Relaxed surfaces of SiGeCo6 (P-6m2)

Miller indices refer to the conventional cell with roughly a = 5.0 Å, c = 4.1 Å. A slab's termination, or an adsorbate's site, needn't be the most stable one. Unless it was free, the lattice is the bulk crystal's, which may come from another functional.

A (10-10) slab (18 Co, 3 Ge and 3 Si atoms, net moment 27.6 μB), relaxed in r2SCAN with the first 8 atoms held:
24
Lattice="4.0982 0 0 0 4.9611 0 0 0 25.4983" pbc="T T F"
Co 2.049 0 11.306
Ge 2.049 2.481 11.328
Co 0 1.24 12.044
Co 0 3.722 12.044
Co 2.049 1.259 13.486
Co 2.049 3.703 13.486
Co 0 0 14.191
Si 0 2.481 14.192
Ge 2.049 0 6.877
Co 2.049 2.481 7.145
Co 0 1.197 7.752
Co 0 3.764 7.752
Co 2.049 1.183 9.16
Co 2.049 3.778 9.16
Si 0 0 9.923
Co 0 2.481 9.865
Ge 2.049 0 15.616
Co 2.049 2.481 15.674
Co 0 1.226 16.305
Co 0 3.736 16.305
Co 2.049 1.219 17.917
Co 2.049 3.742 17.917
Co 0 2.481 18.315
Si 0 0 18.392

A (0001) slab (18 Co, 3 Ge and 3 Si atoms, net moment 27.6 μB), relaxed in r2SCAN with the first 8 atoms held:
24
Lattice="4.9611 0 0 -2.4806 4.2965 0 0 0 24.2654" pbc="T T F"
Co 1.24 0.716 11.108
Co 3.722 0.716 11.108
Si 0 2.864 11.108
Co 2.481 2.865 11.108
Ge 2.481 1.432 13.157
Co 0 1.453 13.157
Co -1.222 3.57 13.157
Co 1.222 3.57 13.157
Si 0 2.864 6.944
Co 1.216 0.702 7.01
Co 3.745 0.702 7.01
Co 2.481 2.892 7.01
Ge 2.481 1.432 9.053
Co 0 1.454 9.07
Co -1.221 3.569 9.07
Co 1.221 3.569 9.07
Co 1.256 0.725 15.21
Co 3.705 0.725 15.21
Co 2.481 2.846 15.21
Si 0 2.864 15.161
Co 0 1.422 17.204
Co -1.249 3.586 17.204
Co 1.249 3.586 17.204
Ge 2.481 1.432 17.517

A (11-20) slab (30 Co, 5 Ge and 5 Si atoms, net moment 45.7 μB), relaxed in r2SCAN:
40
Lattice="4.0982 0 0 0 8.5929 0 0 0 26.4593" pbc="T T F"
Co 2.049 4.938 7.187
Co 0 3.634 7.27
Co 2.049 2.805 8.222
Ge 2.049 7.206 8.176
Co 0 5.78 8.299
Si 0 1.485 8.411
Co 2.049 0.734 9.328
Co 0 7.865 9.373
Co 0 3.629 9.609
Co 2.049 5.026 9.555
Co 2.049 7.148 10.686
Co 0 1.407 10.768
Ge 2.049 2.833 10.763
Si 0 5.753 10.776
Co 0 7.849 11.94
Co 2.049 0.701 11.969
Co 0 3.585 12.015
Co 2.049 5.005 11.978
Si 0 1.393 13.23
Co 2.049 2.798 13.23
Co 0 5.748 13.23
Ge 2.049 7.16 13.23
Co 0 3.585 14.444
Co 2.049 0.701 14.491
Co 2.049 5.005 14.481
Co 0 7.849 14.519
Co 0 1.407 15.691
Ge 2.049 2.833 15.697
Si 0 5.753 15.683
Co 2.049 7.148 15.773
Co 0 3.629 16.85
Co 2.049 5.026 16.904
Co 2.049 0.734 17.131
Co 0 7.865 17.086
Si 0 1.485 18.048
Co 2.049 2.805 18.237
Co 0 5.78 18.16
Ge 2.049 7.206 18.283
Co 0 3.634 19.19
Co 2.049 4.938 19.272

A (21-30) slab (42 Co, 7 Ge and 7 Si atoms, net moment 64.4 μB), relaxed in r2SCAN with the first 24 atoms held:
56
Lattice="4.0982 0 0 0 13.1259 0 0 0 26.4891" pbc="T T F"
Co 2.049 1.889 11.106
Ge 2.049 8.438 11.09
Co 0 0.469 11.36
Co 0 7.031 11.36
Co 2.049 4.198 11.906
Co 2.049 10.789 11.882
Si 0 2.813 12.172
Co 0 9.376 12.173
Ge 2.049 0 12.714
Co 2.049 6.577 12.729
Co 0 5.157 12.983
Co 0 11.719 12.984
Co 2.049 2.351 13.506
Co 2.049 8.886 13.53
Co 0 0.938 13.797
Si 0 7.501 13.796
Ge 2.049 4.688 14.337
Co 2.049 11.265 14.353
Co 0 3.281 14.608
Co 0 9.845 14.607
Co 2.049 7.039 15.13
Co 2.049 0.448 15.153
Co 0 5.626 15.421
Si 0 12.188 15.42
Co 2.049 9.824 7.204
Co 0 8.554 7.511
Ge 2.049 12.29 7.66
Co 0 10.873 8.078
Co 2.049 7.93 8.647
Co 2.049 1.39 8.735
Co 0 13.109 8.924
Si 0 6.67 9.05
Ge 2.049 3.763 9.409
Co 2.049 10.431 9.467
Co 0 2.402 9.802
Co 0 9.032 9.803
Co 2.049 6.079 10.108
Co 2.049 12.642 10.222
Co 0 4.675 10.445
Si 0 11.303 10.584
Ge 2.049 9.335 15.969
Co 2.049 2.86 16.127
Co 0 7.961 16.22
Co 0 1.399 16.353
Co 2.049 11.697 16.705
Si 0 3.759 16.916
Co 2.049 5.128 16.865
Co 0 10.332 16.982
Ge 2.049 0.949 17.634
Co 0 6.078 17.742
Co 2.049 7.404 17.681
Co 0 12.69 17.868
Co 2.049 9.656 18.454
Si 0 8.395 18.564
Co 2.049 11.983 19.01
Co 0 10.733 19.261

A (10-10) slab (12 Co, 2 Ge and 2 Si atoms, net moment 15.5 μB), relaxed in RPBE with the first 8 atoms held:
16
Lattice="4.0807 0 0 0 5.0628 0 0 0 21.3467" pbc="T T F"
Ge 2.04 0 5.703
Co 2.04 2.531 5.897
Co 0 1.229 6.511
Co 0 3.834 6.511
Co 2.04 1.249 7.981
Co 2.04 3.814 7.981
Si 0 0 8.702
Co 0 2.531 8.699
Co 2.04 0 10.197
Ge 2.04 2.531 10.162
Co 0 1.264 10.851
Co 0 3.799 10.851
Co 2.04 1.297 12.466
Co 2.04 3.766 12.466
Co 0 0 12.936
Si 0 2.531 12.925

A (10-10) slab (12 Co, 2 Ge and 2 Si atoms, net moment 15.6 μB), relaxed in RPBE with the first 8 atoms held:
16
Lattice="4.0807 0 0 0 5.0628 0 0 0 21.3467" pbc="T T F"
Co 0 0 5.873
Si 0 2.531 5.891
Co 2.04 1.296 6.377
Co 2.04 3.766 6.377
Co 0 1.263 7.951
Co 0 3.8 7.951
Co 2.04 0 8.702
Ge 2.04 2.531 8.683
Si 0 0 10.112
Co 0 2.531 10.18
Co 2.04 1.226 10.86
Co 2.04 3.837 10.86
Co 0 1.225 12.34
Co 0 3.838 12.34
Co 2.04 2.531 12.929
Ge 2.04 0 13.147

A (10-10) slab with O added as an adsorbate (24 Co, 4 Ge, 1 O and 4 Si atoms, net moment 30.9 μB), relaxed in RPBE with the first 16 atoms held:
33
Lattice="4.0807 5.0628 0 -4.0807 5.0628 0 0 0 21.3467" pbc="T T F"
Ge -2.04 5.063 5.703
Ge 2.04 5.063 5.703
Co -2.04 2.531 5.897
Co 2.04 2.531 5.897
Co 0 1.229 6.511
Co 0 3.834 6.511
Co 0 6.292 6.511
Co 0 8.897 6.511
Co -2.04 3.814 7.981
Co 2.04 3.814 7.981
Co -2.04 6.312 7.981
Co 2.04 6.312 7.981
Si 0 0 8.702
Co 0 2.531 8.699
Si 0 5.063 8.702
Co 0 7.594 8.699
Ge 2.037 2.54 10.143
Ge -2.036 2.532 10.159
Co -2.062 5.098 10.177
Co 2.06 5.095 10.202
Co -0.006 3.823 10.834
Co -0.001 8.883 10.836
Co 0.033 6.339 10.857
Co -0.018 1.289 10.956
Co 2.034 3.716 12.405
Co -2.053 3.756 12.366
Co -2.019 6.32 12.391
Co 2.016 6.274 12.575
Co -0.024 5.03 12.936
Si 0 7.572 12.904
Si 0.019 2.602 13.01
Co 0.013 10 13.073
O -0.615 1.426 14.061

A (10-10) slab with O added as an adsorbate (24 Co, 4 Ge, 1 O and 4 Si atoms, net moment 31.2 μB), relaxed in RPBE with the first 16 atoms held:
33
Lattice="4.0807 5.0628 0 -4.0807 5.0628 0 0 0 21.3467" pbc="T T F"
Ge -2.04 5.063 5.703
Ge 2.04 5.063 5.703
Co -2.04 2.531 5.897
Co 2.04 2.531 5.897
Co 0 1.229 6.511
Co 0 3.834 6.511
Co 0 6.292 6.511
Co 0 8.897 6.511
Co -2.04 3.814 7.981
Co 2.04 3.814 7.981
Co -2.04 6.312 7.981
Co 2.04 6.312 7.981
Si 0 0 8.702
Co 0 2.531 8.699
Si 0 5.063 8.702
Co 0 7.594 8.699
Ge -2.035 2.555 10.143
Ge 2.035 2.555 10.143
Co -2.072 5.1 10.175
Co 2.072 5.1 10.175
Co 0 3.838 10.843
Co 0 6.346 10.85
Co 0 8.897 10.857
Co 0 1.315 10.996
Co -2.028 3.739 12.402
Co 2.028 3.739 12.402
Co -1.997 6.318 12.39
Co 1.997 6.318 12.39
Si 0 7.574 12.916
Co 0 5.02 12.962
Si 0 2.588 13.09
Co 0 10.012 13.112
O 0 1.389 14.259
